Relaxed structures: I4/m Ga2Te5(121) on Fd-3m Si(111)

2 cells of Ga2Te5(121) on 11 of Si(111), with [1-11] along [1-21]; the film is strained by +2.4% and −1.1% in the plane and +0.5% along its normal. The learned potential PET-MAD placed the film on the substrate, for up to three pairs of terminations. DFT then relaxed up to 6 Å on each side of the interface, with the rest of the substrate held and the rest of the film rigid, and the same atoms of each slab alone.

The interface (28 Ga, 11 H, 176 Si and 70 Te atoms), relaxed in r2SCAN+rVV10:
285
Lattice="0 6.6516 0 -21.1216 -3.3258 0 0 0 60.48" pbc="T T F"
H -21.11 -3.32 6.759
H -19.19 0.006 6.759
H -15.35 0.006 6.759
H -11.509 0.006 6.759
H -7.669 0.006 6.759
H -3.829 0.006 6.759
H -17.27 3.332 6.759
H -13.43 3.332 6.759
H -9.589 3.332 6.759
H -5.749 3.332 6.759
H -1.909 3.332 6.759
Si -21.113 -3.322 8.253
Si -19.193 0.004 8.253
Si -15.352 0.004 8.253
Si -11.512 0.004 8.253
Si -7.672 0.004 8.253
Si -3.832 0.004 8.253
Si -17.273 3.33 8.253
Si -13.432 3.33 8.253
Si -9.592 3.33 8.253
Si -5.752 3.33 8.253
Si -1.911 3.33 8.253
Si -19.194 -2.215 9.009
Si -15.353 -2.215 9.009
Si -21.114 1.111 9.009
Si -17.274 1.111 9.009
Si -13.433 1.111 9.009
Si -9.593 1.111 9.009
Si -5.753 1.111 9.009
Si -1.913 1.111 9.009
Si -11.513 4.437 9.009
Si -7.673 4.437 9.009
Si -3.833 4.437 9.009
Si -19.192 -2.214 11.358
Si -15.352 -2.214 11.358
Si -21.112 1.112 11.358
Si -17.272 1.112 11.358
Si -13.432 1.112 11.358
Si -9.591 1.112 11.358
Si -5.751 1.112 11.358
Si -1.911 1.112 11.358
Si -11.512 4.438 11.358
Si -7.671 4.438 11.358
Si -3.831 4.438 11.358
Si -21.112 -1.106 12.137
Si -17.272 -1.106 12.137
Si -13.431 -1.106 12.137
Si -9.591 -1.106 12.137
Si -19.192 2.22 12.137
Si -15.352 2.22 12.137
Si -11.511 2.22 12.137
Si -7.671 2.22 12.137
Si -3.831 2.22 12.137
Si -5.751 5.546 12.137
Si -1.91 5.546 12.137
Si -17.281 -1.109 14.484
Si -13.441 -1.109 14.484
Si -9.601 -1.109 14.484
Si -19.201 2.217 14.484
Si -15.361 2.217 14.484
Si -11.521 2.217 14.484
Si -7.681 2.217 14.484
Si -3.84 2.217 14.484
Si 0 2.217 14.484
Si -5.76 5.543 14.484
Si -1.92 5.543 14.484
Si -19.201 0 15.268
Si -15.361 0 15.268
Si -11.521 0 15.268
Si -7.681 0 15.268
Si -3.84 0 15.268
Si 0 0 15.268
Si -17.281 3.326 15.268
Si -13.441 3.326 15.268
Si -9.601 3.326 15.268
Si -5.76 3.326 15.268
Si -1.92 3.326 15.268
Si -19.201 0 17.619
Si -15.361 0 17.619
Si -11.521 0 17.619
Si -7.681 0 17.619
Si -3.84 0 17.619
Si 0 0 17.619
Si -17.281 3.326 17.619
Si -13.441 3.326 17.619
Si -9.601 3.326 17.619
Si -5.76 3.326 17.619
Si -1.92 3.326 17.619
Si -19.201 -2.217 18.403
Si -15.361 -2.217 18.403
Si -17.281 1.109 18.403
Si -13.441 1.109 18.403
Si -9.601 1.109 18.403
Si -5.76 1.109 18.403
Si -1.92 1.109 18.403
Si -11.521 4.434 18.403
Si -7.681 4.434 18.403
Si -3.84 4.434 18.403
Si 0 4.434 18.403
Si -19.201 -2.217 20.755
Si -15.361 -2.217 20.755
Si -17.281 1.109 20.755
Si -13.441 1.109 20.755
Si -9.601 1.109 20.755
Si -5.76 1.109 20.755
Si -1.92 1.109 20.755
Si -11.521 4.434 20.755
Si -7.681 4.434 20.755
Si -3.84 4.434 20.755
Si 0 4.434 20.755
Si -17.281 -1.109 21.539
Si -13.441 -1.109 21.539
Si -9.601 -1.109 21.539
Si -19.201 2.217 21.539
Si -15.361 2.217 21.539
Si -11.521 2.217 21.539
Si -7.681 2.217 21.539
Si -3.84 2.217 21.539
Si 0 2.217 21.539
Si -5.76 5.543 21.539
Si -1.92 5.543 21.539
Si -17.281 -1.109 23.891
Si -13.441 -1.109 23.891
Si -9.601 -1.109 23.891
Si -19.201 2.217 23.891
Si -15.361 2.217 23.891
Si -11.521 2.217 23.891
Si -7.681 2.217 23.891
Si -3.84 2.217 23.891
Si 0 2.217 23.891
Si -5.76 5.543 23.891
Si -1.92 5.543 23.891
Si -19.201 0 24.675
Si -15.361 0 24.675
Si -11.521 0 24.675
Si -7.681 0 24.675
Si -3.84 0 24.675
Si 0 0 24.675
Si -17.281 3.326 24.675
Si -13.441 3.326 24.675
Si -9.601 3.326 24.675
Si -5.76 3.326 24.675
Si -1.92 3.326 24.675
Si -19.202 -0.03 27.042
Si -15.365 -0.022 27.042
Si -11.505 0.002 27.022
Si -7.658 0.008 27.037
Si -3.829 0.022 27.004
Si -13.465 3.3 27.018
Si -9.583 3.348 27.02
Si -1.912 3.318 27.004
Si -5.78 3.357 27.031
Si -0.003 6.638 27.05
Si -17.3 3.297 27.051
Si -11.54 4.415 27.742
Si -3.828 4.451 27.729
Si -15.379 -2.245 27.827
Si -13.43 1.084 27.816
Si -9.575 1.134 27.785
Si -5.735 1.138 27.794
Si -1.925 1.119 27.82
Si -0.001 4.407 27.815
Si -19.209 -2.241 27.882
Si -17.288 1.073 27.852
Si -7.694 4.463 27.894
Si -3.774 4.509 30.039
Si -9.573 1.127 30.129
Si -5.715 1.163 30.146
Si -11.548 4.443 30.067
Si -15.394 -2.271 30.191
Si -17.282 1.091 30.225
Si -13.427 1.095 30.178
Si -1.945 1.099 30.177
Si -0.066 4.439 30.165
Si -19.237 -2.253 30.285
Si -7.715 4.489 30.299
Si -13.467 -1.155 30.905
Si -9.728 -1.048 30.945
Si -11.475 2.244 30.886
Si -7.643 2.224 30.945
Si -3.818 2.35 30.917
Si -5.688 5.576 30.865
Si -17.296 -1.144 31.006
Si -19.251 2.133 30.987
Si -15.339 2.155 31.007
Si -0.058 2.212 30.974
Si -1.932 5.573 31.037
Ga -10.872 -0.619 33.05
Te -5.096 5.609 33.318
Te -13.314 -1.428 33.425
Te -6.929 2.011 33.376
Te -3.574 3.154 33.375
Te -16.982 -1.74 33.54
Te -19.603 1.557 33.452
Te -15.18 1.772 33.451
Te -0.458 1.863 33.504
Te -11.459 2.069 33.475
Ga -1.684 5.514 33.552
Ga -19.37 -2.643 34.181
Ga -9.105 1.545 34.618
Te -9.04 -1.113 34.797
Ga -17.117 -1.235 36.408
Te -6.146 -0.562 36.814
Te -16.782 1.241 36.81
Te -19.369 -2.516 36.876
Te -12.26 0.868 37.017
Te -1.641 5.897 36.982
Ga -6.69 3.635 37.072
Te -10.585 -1.655 37.181
Te -8.953 2.397 37.162
Te -0.078 3.197 37.272
Te -15.012 4.227 37.518
Te -4.41 2.495 37.594
Ga -14.685 0.161 37.909
Ga -3.99 5.124 37.89
Ga -1.512 0.01 39.527
Ga -12.072 1.673 39.527
Te -1.174 2.607 39.848
Te -11.735 4.27 39.848
Te -17.837 -0.765 40.219
Te -7.276 4.224 40.219
Te -5.564 1.684 40.335
Te -16.125 3.347 40.335
Te -14.395 0.823 40.457
Te -3.835 5.812 40.457
Te -9.945 0.779 40.836
Te -20.506 2.442 40.836
Ga -20.164 -1.611 41.147
Ga -9.603 3.378 41.147
Ga -17.656 0.081 42.72
Ga -7.095 5.07 42.72
Te -6.757 1.014 43.041
Te -17.318 2.677 43.041
Te -2.298 0.969 43.412
Te -12.859 2.632 43.412
Te -11.147 0.091 43.528
Te -0.587 5.08 43.528
Te -19.979 -0.769 43.65
Te -9.418 4.22 43.65
Te -15.528 -0.813 44.029
Te -4.967 4.176 44.029
Ga -4.625 0.122 44.34
Ga -15.186 1.785 44.34
Ga -2.117 1.814 45.913
Ga -12.678 3.477 45.913
Te -12.341 -0.578 46.234
Te -1.78 4.411 46.234
Te -7.882 -0.624 46.605
Te -18.442 1.039 46.605
Te -16.731 -1.501 46.721
Te -6.17 3.488 46.721
Te -4.44 0.965 46.843
Te -15.001 2.627 46.843
Te -21.111 -2.405 47.222
Te -10.55 2.583 47.222
Ga -10.209 -1.47 47.533
Ga -20.77 0.193 47.533
Ga -7.7 0.222 49.106
Ga -18.261 1.885 49.106
Te -17.895 -2.184 49.445
Te -7.335 2.805 49.445
Te -2.843 2.746 49.839
Te -13.403 4.409 49.839
Te -1.256 0.234 49.87
Te -11.817 1.897 49.87
Te -10.002 -0.629 50.013
Te -20.563 1.034 50.013
Te -5.559 -0.668 50.469
Te -16.12 0.994 50.469
Ga -5.191 1.995 50.791
Ga -15.752 3.658 50.791
Ga -13.185 -1.59 52.453
Ga -2.625 3.399 52.453
Te -12.8 1.062 52.603
Te -2.239 6.051 52.603
Te -6.819 -1.016 52.935
Te -17.38 0.647 52.935
Ga -10.471 -0.067 52.993
Ga -21.032 1.596 52.993
Te -8.357 1.338 53.138
Te -18.918 3.001 53.138
Te -15.567 -2.247 53.254
Te -5.006 2.742 53.254
Te -0.494 2.553 53.697
Te -11.055 4.215 53.697

The strained slab of I4/m Ga2Te5(121) alone (28 Ga and 70 Te atoms), relaxed in r2SCAN+rVV10:
98
Lattice="0 6.6516 0 -21.1216 -3.3258 0 0 0 33.6" pbc="T T F"
Te -0.681 0.848 6.638
Te -11.242 2.511 6.637
Te -17.302 -2.621 7.076
Te -6.741 2.367 7.076
Te -13.949 -1.213 7.202
Te -3.388 3.776 7.201
Ga -11.812 0.142 7.323
Ga -1.251 5.131 7.323
Te -4.945 -0.53 7.4
Te -15.506 1.133 7.4
Te -9.485 -0.978 7.722
Te -20.046 0.685 7.722
Ga -9.111 1.671 7.883
Ga -19.672 3.333 7.883
Ga -17.124 -1.886 9.54
Ga -6.563 3.103 9.54
Te -6.166 -0.891 9.866
Te -16.727 0.771 9.866
Te -12.309 0.741 10.32
Te -1.748 5.73 10.32
Te -21.059 -0.136 10.44
Te -10.499 4.853 10.44
Te -19.473 -2.639 10.488
Te -8.912 2.35 10.488
Te -4.421 2.283 10.894
Te -14.982 3.946 10.894
Ga -14.598 -0.136 11.239
Ga -4.038 4.853 11.239
Ga -1.535 -0.05 12.79
Ga -12.095 1.613 12.79
Te -1.197 2.546 13.111
Te -11.758 4.209 13.111
Te -17.86 -0.826 13.483
Te -7.299 4.163 13.483
Te -5.587 1.623 13.598
Te -16.148 3.286 13.598
Te -14.418 0.763 13.72
Te -3.858 5.751 13.72
Te -9.968 0.719 14.099
Te -20.529 2.381 14.099
Ga -20.187 -1.672 14.41
Ga -9.626 3.317 14.41
Ga -17.679 0.02 15.983
Ga -7.118 5.009 15.983
Te -6.78 0.954 16.304
Te -17.341 2.616 16.304
Te -2.321 0.908 16.676
Te -12.882 2.571 16.676
Te -11.171 0.031 16.791
Te -0.61 5.019 16.791
Te -20.002 -0.83 16.913
Te -9.441 4.159 16.913
Te -15.551 -0.874 17.292
Te -4.99 4.115 17.292
Ga -4.649 0.061 17.603
Ga -15.209 1.724 17.603
Ga -2.14 1.754 19.176
Ga -12.701 3.417 19.176
Te -12.364 -0.639 19.497
Te -1.803 4.35 19.497
Te -7.905 -0.685 19.869
Te -18.465 0.978 19.869
Te -16.754 -1.562 19.984
Te -6.193 3.427 19.984
Te -4.463 0.904 20.107
Te -15.024 2.567 20.107
Te -0.013 0.86 20.485
Te -10.573 2.522 20.485
Ga -10.232 -1.531 20.796
Ga -20.793 0.132 20.796
Ga -7.723 0.161 22.369
Ga -18.284 1.824 22.369
Te -17.919 -2.245 22.708
Te -7.358 2.744 22.708
Te -1.279 0.173 23.134
Te -11.84 1.836 23.134
Te -2.866 2.685 23.103
Te -13.427 4.348 23.103
Te -10.026 -0.69 23.276
Te -20.586 0.973 23.276
Te -5.583 -0.729 23.733
Te -16.143 0.934 23.733
Ga -5.214 1.934 24.055
Ga -15.775 3.597 24.055
Ga -13.209 -1.65 25.716
Ga -2.648 3.338 25.716
Te -12.823 1.001 25.867
Te -2.262 5.99 25.867
Te -6.843 -1.077 26.198
Te -17.403 0.586 26.198
Ga -10.495 -0.127 26.257
Ga -21.055 1.535 26.257
Te -8.38 1.278 26.402
Te -18.941 2.94 26.402
Te -15.59 -2.307 26.517
Te -5.03 2.681 26.517
Te -0.517 2.492 26.96
Te -11.078 4.155 26.96
